Relaxed structures: PbZrO3/KTaO3 on Sr0.5Pb0.5Hf0.5Sn0.5O3(001)

Each layer is strained to the substrate's lattice, and an alloy is one ordered cell. In a superlattice, the layers' middles were held while the interfaces relaxed.

Bulk PbZrO3, strained in its (001) plane, started from a⁻a⁻c⁺ tilts (PbZrO3), relaxed in r2SCAN:
{"group": "Pnma", "cell": {"a": 5.769, "b": 8.366, "c": 5.769}, "sites": [["O", "4c", 0.0092, 0.25, 0.0645], ["O", "8d", 0.2066, 0.0319, 0.7063], ["Pb", "4c", 0.017, 0.75, 0.4998], ["Zr", "4a", 0, 0, 0]]}

Bulk PbZrO3, strained in its (001) plane, started from a⁻a⁻c⁻ tilts (PbZrO3), relaxed in r2SCAN:
{"group": "C2/c", "cell": {"a": 10.161, "b": 5.769, "c": 5.769, "beta": 124.2}, "sites": [["O", "4e", 0, 0.2977, 0.25], ["O", "8f", 0.2319, 0.0512, 0.1811], ["Pb", "4e", 0, 0.2622, 0.75], ["Zr", "4d", 0.25, 0.25, 0.5]]}

Bulk KTaO3, strained in its (001) plane, started from a⁻a⁻c⁻ tilts (KTaO3), relaxed in r2SCAN:
{"group": "P4/mmm", "cell": {"a": 4.079, "c": 3.96}, "sites": [["K", "1b", 0, 0, 0.5], ["O", "1d", 0.5, 0.5, 0.5], ["O", "2f", 0, 0.5, 0], ["Ta", "1c", 0.5, 0.5, 0]]}

A superlattice of the two layers (11 K, 72 O, 13 Pb, 11 Ta and 13 Zr atoms), relaxed in r2SCAN:
120
Lattice="5.769 0 0 0 5.769 0 0 0 48.9683" pbc="T T T"
K 2.885 0.063 1.984
O 2.83 2.85 2.03
K 5.759 2.939 1.985
O 0.06 5.752 1.959
O 4.357 1.42 3.949
O 4.308 4.314 3.949
Ta 0.007 0.145 3.969
O 1.417 1.422 3.984
Ta 2.88 3.039 3.961
O 1.459 4.318 3.985
O 5.761 5.753 5.941
K 2.888 0.043 5.955
O 2.891 2.861 5.951
K 5.766 2.924 5.954
Ta 0 0 7.92
O 1.442 1.442 7.92
O 4.327 1.442 7.92
Ta 2.885 2.885 7.92
O 1.442 4.327 7.92
O 4.327 4.327 7.92
O 0 0 9.9
K 2.884 0 9.9
K 0 2.885 9.9
O 2.884 2.885 9.9
Ta 0 0 11.88
O 1.442 1.442 11.88
O 4.327 1.442 11.88
Ta 2.885 2.885 11.88
O 1.442 4.327 11.88
O 4.327 4.327 11.88
O 0 0 13.86
K 2.885 0 13.86
K 0 2.884 13.86
O 2.885 2.884 13.86
O 1.417 1.418 15.834
O 4.303 1.462 15.843
Ta 3.023 2.884 15.837
O 1.418 4.347 15.83
O 4.303 4.303 15.841
Ta 0.14 5.767 15.834
K 2.96 0.001 17.797
K 0.076 2.883 17.803
O 2.822 2.884 17.805
O 5.744 5.758 17.814
O 4.31 1.461 19.741
Ta 0.143 0.001 19.786
O 1.428 1.41 19.811
Ta 3.028 2.892 19.785
O 1.425 4.344 19.82
O 4.297 4.313 19.764
O 2.926 2.817 21.736
O 5.593 5.764 21.73
K 0.06 2.91 21.791
Pb 3.047 0.083 21.892
O 1.76 4.624 23.649
Zr 0.048 0.003 23.87
O 4.064 1.159 23.894
O 1.215 1.676 23.886
Zr 2.88 2.882 23.872
O 4.581 4.08 24.046
Pb 0.017 2.979 25.943
Pb 2.813 5.611 25.938
O 2.604 3.091 25.966
O 0.317 5.578 25.963
O 4.074 1.186 27.819
O 4.614 4.051 27.869
Zr 5.753 0.027 28.063
Zr 2.9 2.881 28.07
O 1.203 1.692 28.256
O 1.715 4.595 28.313
Pb 2.866 0.058 30.138
Pb 5.752 3.026 30.127
O 5.42 5.681 30.145
O 3.249 2.878 30.151
O 1.19 1.693 31.971
O 1.695 4.577 31.971
Zr 0 0 32.237
Zr 2.885 2.885 32.237
O 4.074 1.192 32.504
O 4.579 4.076 32.504
O 0.372 0.053 34.328
Pb 5.768 2.786 34.328
O 2.513 2.938 34.328
Pb 2.885 5.671 34.328
O 4.074 1.192 36.153
O 4.579 4.076 36.153
Zr 0 0 36.42
Zr 2.885 2.885 36.42
O 1.19 1.693 36.686
O 1.695 4.577 36.686
Pb 2.884 0.098 38.511
O 3.256 2.831 38.511
Pb 0.001 2.983 38.511
O 5.397 5.716 38.511
O 1.186 1.696 40.353
O 1.694 4.579 40.351
Zr 2.893 2.889 40.594
Zr 5.76 5.765 40.598
O 4.07 1.188 40.855
O 4.582 4.074 40.854
O 0.342 0.078 42.703
Pb 0.032 2.751 42.703
O 2.538 2.908 42.691
Pb 2.864 5.697 42.703
O 4.03 1.136 44.591
O 4.631 4.022 44.641
Zr 2.866 2.888 44.776
Zr 0.013 5.762 44.8
O 1.14 1.737 44.988
O 1.745 4.623 44.986
O 3.155 2.755 46.849
Pb 2.913 0.147 46.899
Pb 5.678 2.977 46.888
O 5.554 5.747 46.902
O 1.422 1.378 48.761
O 1.388 4.361 48.762
Zr 2.87 2.931 48.945
O 4.357 4.377 48.934
Ta 5.745 0.034 48.959
O 4.388 1.419 48.963
